Relaxed structures: amorphous Ga37Sn37Zn26 oxide

A learned potential made each cell by melting and quenching, and DFT then relaxed it at 0 K.

A cell of the glass, with its volume free (Ga14O59Sn14Zn10), relaxed in r2SCAN+rVV10:
97
Lattice="10.483 0 0 0 10.483 0 0 0 10.483" pbc="T T T"
Zn 4.603 1.8 0.282
O 1.596 8.99 0.279
O 3.356 0.348 0.405
O 9.024 4.098 0.774
O 10.218 6.847 0.977
Ga 6.931 7.376 1.027
O 0.503 1.181 1.056
O 8.031 8.881 1.098
Sn 3.874 5.928 1.156
O 5.116 7.622 1.262
O 7.861 1.033 1.59
Zn 7.349 2.931 1.55
Sn 1.344 2.983 1.631
O 2.987 4.186 1.768
Sn 2.032 10.433 1.815
O 5.351 2.227 2.057
Zn 9.696 8.479 2.064
Sn 9.394 5.427 2.222
O 5.279 4.994 2.356
O 7.653 6.466 2.442
O 2.561 1.788 2.694
O 2.958 7.145 2.671
O 0.515 4.326 2.869
Ga 4.628 8.248 2.978
O 0.814 9.385 3.031
Zn 4.976 0.647 3.097
Ga 7.612 0.069 3.182
Sn 4.227 3.422 3.25
O 8.112 4.045 3.245
O 6.063 9.538 3.163
O 3.485 9.774 3.288
O 10.101 6.885 3.561
Ga 6.598 5.366 3.675
O 10.077 1.675 3.858
O 8.85 9.359 3.877
Sn 1.572 7.691 4.045
O 5.317 6.997 4.217
O 7.328 1.487 4.323
Ga 8.771 2.801 4.529
Ga 1.237 4.442 4.596
O 2.947 3.848 4.737
O 5.684 3.88 4.661
Sn 10.441 0.024 4.86
O 4.582 1.395 4.931
Ga 9.077 7.69 4.945
O 7.633 6.164 5.139
O 1.494 6.129 5.326
O 10.186 3.999 5.491
O 2.876 8.314 5.503
O 0.229 8.536 5.525
O 1.762 0.61 5.623
Sn 3.574 10.223 5.599
Ga 6.161 2.193 5.724
Sn 6.232 7.699 5.797
O 7.92 3.052 6.227
O 5.34 9.384 6.268
Zn 3.83 4.447 6.372
O 8.108 8.304 6.431
O 9.579 0.468 6.624
Zn 7.114 4.832 6.666
Ga 2.094 7.083 6.898
O 6.615 1.101 7.245
O 5.478 3.827 7.242
Zn 2.114 1.746 7.268
O 3.551 6.08 7.324
O 1.869 3.631 7.393
Sn 10.435 4.38 7.425
Ga 8.394 1.604 7.536
O 6.28 6.667 7.514
O 3.663 0.452 7.589
Zn 10.372 9.746 7.922
O 8.632 5.352 8.012
O 0.771 6.069 8.088
Ga 5.594 10.206 8.119
O 1.7 8.447 8.161
Sn 8.021 7.46 8.349
O 9.576 2.894 8.421
O 1.205 0.661 8.696
Zn 4.634 6.951 8.675
O 4.438 8.817 8.934
O 7.078 9.141 8.864
O 9.713 8.27 8.992
Ga 5.312 3.885 9.088
Zn 2.436 4.366 9.242
Sn 2.775 9.858 9.216
O 8.998 0.709 9.272
O 3.79 2.985 9.504
Ga 0.065 1.766 9.733
O 5.841 0.676 9.815
Ga 8.153 4.66 9.751
Sn 0.831 7.315 9.825
O 4.94 5.523 9.942
O 6.861 3.385 9.967
O 7.573 6.447 10.055
O 0.989 3.382 10.206
O 2.393 6.118 10.247
Sn 7.566 10.429 10.4

A cell of the glass, with its volume free (Ga14O59Sn14Zn10), relaxed in r2SCAN+rVV10:
97
Lattice="10.5446 0 0 0 10.5446 0 0 0 10.5446" pbc="T T T"
O 9.815 8.245 0.003
Ga 8.607 2.063 0.407
Sn 5.184 3.361 0.425
O 0.62 4.521 0.352
O 1.831 7.184 0.533
O 8.525 0.166 0.799
Ga 6.687 0.06 1.018
Zn 2.725 0.435 1.074
O 6.719 2.023 1.193
O 9.12 5.767 1.164
O 1.542 2.101 1.357
O 3.775 4.472 1.424
O 4.827 7.195 1.544
Ga 9.632 9.364 1.469
O 6.516 4.576 1.605
O 4.208 1.938 1.917
O 9.542 2.79 1.89
Sn 2.905 7.636 2.121
Ga 10.134 4.528 2.205
O 0.591 10.216 2.311
O 3.324 9.542 2.366
Sn 2.7 3.197 2.666
Sn 5.141 5.511 2.746
Ga 0.118 1.49 2.752
O 6.291 10.501 2.791
O 8.669 8.734 2.885
O 1.334 4.696 3.042
Sn 5.874 1.924 3.236
O 1.34 7.661 3.424
Zn 8.246 6.981 3.474
O 9.349 5.445 3.625
O 3.517 6.339 3.574
Zn 4.77 9.69 3.762
O 9.257 0.905 3.85
O 4.763 3.767 3.885
O 1.578 1.992 3.978
Ga 1.347 9.511 3.956
O 6.501 5.99 4.149
O 7.197 2.925 4.415
Sn 1.783 6.039 4.649
Ga 8.859 9.656 4.602
O 5.052 0.976 4.722
O 2.82 9.908 4.976
O 9.933 3.244 5.228
O 0.034 9.319 5.19
Ga 8.528 1.931 5.28
O 8.214 7.925 5.288
O 5.09 8.544 5.285
Ga 9.442 5.059 5.375
Sn 6.197 4.362 5.562
O 2.028 4.338 5.744
O 8.179 0.219 6.034
Ga 3.838 0.621 5.95
Sn 1.118 2.567 5.977
O 0.175 6.237 6.019
Sn 6.514 7.533 6.14
O 2.662 6.743 6.333
O 7.955 5.07 6.428
Zn 3.403 8.515 6.361
O 5.432 5.927 6.624
O 2.881 1.97 6.671
Zn 0.18 8.221 6.779
O 5.636 3.111 7.003
O 0.446 1.058 7.139
O 8.397 2.484 7.244
Ga 1.727 5.374 7.423
O 4.218 10.247 7.497
O 1.829 9.056 7.569
Sn 9.171 0.569 7.862
O 0.464 3.906 7.988
Zn 9.044 4.238 7.997
O 6.77 8.275 8.006
Zn 3.853 2.959 8.069
O 9.467 9.119 8.067
Zn 2.199 0.378 8.265
Ga 6.798 2.441 8.335
Zn 4.584 5.783 8.339
Zn 5.838 10.059 8.44
O 3.057 4.671 8.508
O 1.011 6.722 8.65
O 7.37 0.686 8.839
O 8.884 6.085 9.035
Ga 8.353 8.022 9.072
O 4.166 7.543 9.173
Sn 2.285 8.196 9.299
O 2.602 1.973 9.373
O 5.223 2.232 9.386
O 9.969 1.651 9.671
O 7.967 3.498 9.748
O 5.697 5.005 9.74
Sn 0.988 2.915 9.794
O 2.243 9.96 10.105
Sn 0.016 6.367 10.361
O 5.542 9.76 10.442
Sn 7.509 5.4 10.516
O 7.173 7.422 10.527
Ga 5.414 7.929 10.477

A cell of the glass, with its volume free (Ga14O61Sn15Zn10), relaxed in r2SCAN+rVV10:
100
Lattice="10.6306 0 0 0 10.6306 0 0 0 10.6306" pbc="T T T"
O 0.282 3.338 0.095
Sn 8.634 9.425 0.16
O 9.304 0.666 0.325
Zn 0.395 1.44 0.292
O 7.918 2.978 0.493
O 5.195 3.204 0.461
Sn 3.726 1.787 0.783
O 2.019 0.518 1.037
O 9.926 8.18 1.049
Zn 1.932 4.873 1.066
O 6.482 5.417 1.141
O 5.32 8.028 1.125
Sn 9.487 4.139 1.285
Ga 4.825 6.162 1.251
O 2.534 3.121 1.835
O 7.543 9.559 1.85
Sn 6.451 2.997 1.97
O 0.098 5.653 1.965
O 3.215 5.994 2.125
O 5.022 1.411 2.251
Ga 6.56 8.19 2.64
Zn 1.963 9.981 2.617
O 10.306 2.838 2.758
O 8.051 4.24 2.933
Sn 10.082 7.413 2.942
O 7.561 1.604 3.009
O 1.389 8.142 2.96
O 7.967 7.027 3.228
O 3.75 9.372 3.165
Ga 1.495 2.608 3.251
O 5.35 6.918 3.379
Sn 3.269 7.48 3.441
Ga 8.137 10.463 3.4
O 9.709 9.374 3.629
Zn 4.931 0.129 3.686
O 5.64 3.858 3.723
O 1.336 0.815 3.777
Sn 8.765 2.769 4.18
Sn 6.707 5.619 4.202
O 6.637 9.513 4.171
O 10.386 6.698 4.817
O 9.066 0.869 4.859
O 2.238 3.321 4.871
Sn 0.161 10.379 5.042
O 2.746 6.534 5.086
O 5.021 1.036 5.331
Ga 5.516 2.769 5.269
O 10.152 3.528 5.383
O 1.743 9.16 5.521
O 7.907 5.214 5.709
O 7.35 2.697 5.782
O 5.3 5.608 5.77
Ga 6.269 9.179 5.969
Sn 3.221 4.788 6.08
O 4.635 8.364 6.072
Ga 0.979 2.725 6.167
Sn 1.139 7.333 6.188
Sn 9.774 5.318 6.302
O 0.704 0.95 6.588
Zn 8.07 1.004 6.622
O 9.656 9.64 6.599
O 1.246 5.368 6.684
O 4.457 3.274 6.779
Ga 3.232 9.303 6.764
O 7.14 7.73 6.867
O 6.729 10.421 7.198
Ga 5.531 6.689 7.327
Zn 5.277 1.093 7.445
O 10.059 7.023 7.398
Zn 7.527 3.835 7.525
Ga 8.75 8.3 7.596
O 3.607 0.153 7.69
O 1.638 3.207 7.761
O 2.205 8.038 7.76
O 9.338 4.307 7.948
O 3.818 5.579 7.854
Ga 10.302 0.085 8.119
Zn 2.426 1.546 8.216
O 9.003 1.42 8.29
O 6.368 2.495 8.59
O 6.412 5.326 8.641
O 4.77 7.854 8.777
Zn 0.379 4.147 8.938
O 9.563 9.177 9.034
Sn 4.863 3.923 9.139
O 1.16 0.329 9.235
Sn 2.936 6.828 9.241
O 3.399 2.561 9.562
Ga 7.897 1.594 9.81
O 1.348 5.7 9.845
O 7.365 7.9 9.949
O 6.994 10.547 10.023
Sn 5.605 9.115 10.087
Ga 7.316 6.027 10.217
Ga 2.376 9.925 10.211
O 4.029 5.469 10.327
O 4.163 10.511 10.378
O 9.04 5.548 10.505
Zn 10.617 6.789 10.602
O 2.319 8.18 10.578

A cell of the glass, with its volume free (Ga14O59Sn14Zn10), relaxed in r2SCAN+rVV10:
97
Lattice="10.6705 0 0 0 10.6705 0 0 0 10.6705" pbc="T T T"
O 3.546 6.444 0.143
O 8.763 7.329 0.131
O 0.475 6.333 0.174
O 3.046 2.8 0.319
Ga 9.438 5.448 0.258
Sn 7.254 1.459 0.468
O 6.606 3.31 0.792
Ga 2.063 7.218 0.805
Zn 4.755 10.071 0.796
Zn 10.556 0.436 0.927
Ga 6.981 7.775 0.913
O 6.783 5.988 1.319
O 2.891 0.041 1.458
O 0.714 2.303 1.498
O 8.871 1.222 1.655
O 8.976 4.519 1.747
O 5.306 8.391 1.745
O 5.97 0.768 1.987
Zn 2.79 1.901 1.981
Ga 7.123 4.462 2.386
O 7.678 8.942 2.374
O 0.311 9.943 2.399
O 2.545 7.763 2.498
Sn 9.727 2.853 2.58
O 10.184 7.42 2.819
Ga 2.194 9.576 2.796
Zn 4.437 6.858 2.888
O 5.544 4.968 3.254
Sn 9.4 9.16 3.332
Ga 5.935 9.275 3.299
O 7.802 2.921 3.406
O 0.428 4.473 3.373
Ga 6.61 1.512 3.548
O 3.002 2.99 3.547
O 4.099 9.805 3.771
O 10.63 2.152 4.226
Sn 10.273 6.045 4.163
O 8.377 5.496 4.335
Ga 1.435 3.292 4.45
Sn 4.349 4.106 4.529
O 3.61 6.034 4.54
O 5.957 7.702 4.486
O 6.68 10.539 4.479
O 1.637 10.396 4.553
O 5.453 2.316 4.732
O 9.263 10.604 4.856
Ga 7.461 6.822 5.138
O 8.674 8.257 5.214
Sn 3.343 10.295 5.524
O 0.61 7.022 5.611
Sn 0.209 0.776 5.69
O 1.96 4.536 5.793
O 1.752 2.011 6.069
Sn 7.686 9.94 6.118
Sn 2.53 6.496 6.181
Zn 5.044 7.891 6.215
O 3.135 8.471 6.239
O 4.586 3.911 6.516
O 4.328 0.643 6.845
Sn 5.758 2.287 6.757
Zn 10.439 8.314 6.833
O 7.27 6.535 6.973
O 7.042 0.831 7.232
O 9.805 1.735 7.244
Ga 1.348 3.451 7.181
O 7.223 3.622 7.246
O 6.106 9.117 7.167
O 0.463 10.092 7.212
O 10.389 4.38 7.322
O 4.428 6.469 7.312
Zn 5.93 5.139 7.438
O 8.655 9.353 7.804
O 2.069 6.309 8.143
Sn 8.909 3.44 8.332
O 10.029 7.306 8.494
Sn 5.498 10.533 8.506
Sn 9.81 0.287 8.667
O 2.232 3.405 8.746
Sn 7.981 7.364 8.682
O 5.232 1.978 8.782
Zn 0.445 5.606 8.802
Ga 3.731 6.264 9.046
O 4.91 4.725 9.207
O 8.187 5.178 9.384
O 8.544 1.803 9.526
Ga 3.969 3.128 9.458
O 3.987 9.932 9.61
O 0.819 1.042 9.745
O 6.364 7.664 9.745
O 10.407 3.95 9.926
Zn 2.237 10.412 10.114
O 6.531 10.511 10.238
Ga 10.396 8.144 10.282
O 9.631 9.86 10.302
Ga 1.215 2.831 10.362
Zn 6.368 4.983 10.419
O 1.461 8.694 10.504
